Relaxed crystal structures

WBe3 (R-3m), relaxed in r2SCAN:
{"group": "R-3m", "cell": {"a": 4.396, "c": 20.628}, "sites": [["W", "3a", 0, 0, 0], ["W", "6c", 0, 0, 0.1444], ["Be", "3b", 0, 0, 0.5], ["Be", "6c", 0, 0, 0.3344], ["Be", "18h", 0.1647, 0.8353, 0.2523]]}

TaBe3 (R-3m), no spin, relaxed in r2SCAN:
{"group": "R-3m", "cell": {"a": 4.547, "c": 20.864}, "sites": [["Ta", "3a", 0, 0, 0], ["Ta", "6c", 0, 0, 0.1401], ["Be", "3b", 0, 0, 0.5], ["Be", "6c", 0, 0, 0.3346], ["Be", "18h", 0.1636, 0.8364, 0.252]]}
